Relaxed crystal structures

Ti2WGa (P4/mmm), relaxed in r2SCAN:
{"group": "P4/mmm", "cell": {"a": 3.245, "c": 6.001}, "sites": [["Ti", "2g", 0, 0, 0.2424], ["W", "1c", 0.5, 0.5, 0], ["Ga", "1d", 0.5, 0.5, 0.5]]}

Ti2WGa (Fm-3m), relaxed in r2SCAN:
{"group": "Fm-3m", "cell": {"a": 6.301}, "sites": [["Ti", "8c", 0.25, 0.25, 0.25], ["W", "4a", 0, 0, 0], ["Ga", "4b", 0.5, 0.5, 0.5]]}

Ti2VW (Fm-3m), relaxed in r2SCAN:
{"group": "Fm-3m", "cell": {"a": 6.338}, "sites": [["Ti", "8c", 0.25, 0.25, 0.25], ["W", "4a", 0, 0, 0], ["V", "4b", 0.5, 0.5, 0.5]]}

Ti2WTc (Fm-3m), relaxed in r2SCAN:
{"group": "Fm-3m", "cell": {"a": 6.253}, "sites": [["Ti", "8c", 0.25, 0.25, 0.25], ["W", "4a", 0, 0, 0], ["Tc", "4b", 0.5, 0.5, 0.5]]}
